Relaxed surfaces of AsSbGa2 (I-42d)

Miller indices refer to the conventional cell with roughly a = 5.9 Å, c = 11.7 Å. A slab's termination, or an adsorbate's site, needn't be the most stable one. Unless it was free, the lattice is the bulk crystal's, which may come from another functional.

A (110) slab (6 As, 12 Ga and 6 Sb atoms), relaxed in r2SCAN+rVV10:
24
Lattice="7.1835 0 0 -2.3708 6.781 0 0 0 24.8808" pbc="T T F"
Sb -2.282 6.697 6.906
As 2.466 3.373 7.045
Ga 0.351 2.401 7.673
Ga 2.612 5.696 7.762
Ga 3.46 2.529 9.143
As 3.497 0.066 9.311
Ga -1.238 6.096 9.289
Sb 5.905 3.459 9.399
As 7.107 0.057 11.33
Ga 2.392 6.07 11.309
Sb 2.337 3.43 11.381
Ga -0.127 2.511 11.581
Ga -1.313 5.902 13.299
Sb 3.522 0.039 13.5
Ga 3.577 2.679 13.572
As 5.922 3.447 13.551
Sb 7.091 0.068 15.482
Ga -0.053 2.706 15.592
As 2.311 3.456 15.57
Ga 2.275 5.919 15.737
Ga 3.797 2.305 17.119
Ga -0.835 5.792 17.208
As 1.28 6.763 17.836
Sb -1.097 3.306 17.975

A (102) slab (10 As, 20 Ga and 10 Sb atoms), relaxed in r2SCAN+rVV10:
40
Lattice="5.8798 0 0 0 16.5997 0 0 0 22.7862" pbc="T T F"
Sb 3.035 2.09 6.903
Sb 2.976 14.473 6.893
As 3.059 6.291 7.093
As 2.991 10.372 7.076
Ga 1.817 4.296 7.637
Ga 1.668 0.01 7.699
Ga 1.89 8.307 7.719
Ga 1.748 12.326 7.777
Ga 4.246 10.479 9.205
Ga 4.387 14.496 9.163
Ga 4.261 1.966 9.276
Sb 5.734 4.16 9.328
Ga 4.124 6.248 9.328
Sb 5.74 8.319 9.342
As 5.742 12.436 9.315
As 5.735 16.577 9.307
Ga 1.355 0.077 11.275
As 2.838 2.06 11.33
Sb 2.852 14.505 11.329
Ga 1.505 4.142 11.393
Ga 1.2 12.442 11.393
As 2.838 6.224 11.456
Ga 1.355 8.207 11.511
Sb 2.852 10.379 11.457
Sb 5.74 16.566 13.444
Ga 4.124 2.037 13.458
Sb 5.734 4.125 13.459
Ga 4.261 6.318 13.51
As 5.735 8.307 13.479
As 5.742 12.448 13.471
Ga 4.387 10.388 13.623
Ga 4.246 14.405 13.581
Ga 1.748 12.558 15.009
Ga 1.817 3.989 15.15
Ga 1.668 8.275 15.087
Ga 1.89 16.577 15.067
As 3.059 1.993 15.693
As 2.991 14.513 15.71
Sb 3.035 6.194 15.883
Sb 2.976 10.411 15.893

A (211) slab (8 As, 16 Ga and 8 Sb atoms), relaxed in r2SCAN+rVV10 with the first 12 atoms held:
32
Lattice="7.1835 0 0 -0.0355 10.9884 0 0 0 24.2858" pbc="T T F"
Sb 7.148 9.415 10.347
Ga 4.691 10.317 10.604
As 5.963 5.49 10.989
Ga 3.625 6.236 11.182
As 4.777 1.565 11.63
Ga 2.44 2.233 12.014
Sb 3.556 8.629 12.271
Ga 1.099 9.452 12.72
Sb 2.371 4.704 12.913
Ga 7.097 5.605 13.17
As 1.185 0.779 13.554
Ga 6.031 1.524 13.747
Sb 5.83 6.463 7.038
Sb 5.086 3.688 7.456
Ga 3.857 7.828 8.092
As 3.868 10.265 8.216
Ga 2.783 4.101 8.501
Ga 1.713 10.835 9.047
As 2.228 6.356 9.097
Ga 7.018 6.943 9.369
Sb 1.194 2.347 9.636
Ga 5.811 3.222 10.038
As 7.093 7.885 14.19
Ga 4.705 8.604 14.67
Sb 5.959 3.917 14.796
Ga 2.711 1.274 15.437
Ga 3.579 4.831 15.358
Sb 5.001 0.04 15.711
Ga 1.403 6.917 15.872
As 3.731 7.099 16.344
Ga 0.755 4.553 16.35
As 2.591 3.16 16.947

A (001) slab (6 As, 12 Ga and 6 Sb atoms), relaxed in r2SCAN+rVV10:
24
Lattice="5.8798 0 0 0 5.8798 0 0 0 31.8541" pbc="T T F"
Ga 1.442 4.547 8.347
Sb 3.151 2.722 8.371
As 5.645 0.219 8.565
Ga 1.365 1.485 10.04
Ga 4.51 4.398 10.045
As 0.013 2.948 11.512
Sb 2.944 0.001 11.559
Ga 4.441 1.619 12.992
Ga 1.456 4.268 13.001
As 2.948 2.941 14.447
Sb 0.006 0.003 14.478
Ga 1.64 1.47 15.927
Ga 4.258 4.41 15.927
Sb 0.006 2.937 17.376
As 2.948 5.878 17.407
Ga 4.441 1.321 18.862
Ga 1.456 4.551 18.853
Sb 2.944 2.939 20.295
As 0.013 5.872 20.342
Ga 1.365 1.455 21.814
Ga 4.51 4.422 21.809
As 5.645 2.721 23.289
Sb 3.151 0.218 23.483
Ga 1.442 4.272 23.507
